Relaxed crystal structures

AgCd (Pm-3m), relaxed in r2SCAN:
{"group": "Pm-3m", "cell": {"a": 3.345}, "sites": [["Ag", "1a", 0, 0, 0], ["Cd", "1b", 0.5, 0.5, 0.5]]}

PrAg2Si2 (I4/mmm), relaxed in r2SCAN:
{"group": "I4/mmm", "cell": {"a": 4.258, "c": 10.658}, "sites": [["Pr", "2a", 0, 0, 0], ["Ag", "4d", 0, 0.5, 0.25], ["Si", "4e", 0, 0, 0.3905]]}

CeAg2Si2 (I4/mmm), relaxed in r2SCAN:
{"group": "I4/mmm", "cell": {"a": 4.244, "c": 10.698}, "sites": [["Ce", "2a", 0, 0, 0], ["Ag", "4d", 0, 0.5, 0.25], ["Si", "4e", 0, 0, 0.3913]]}
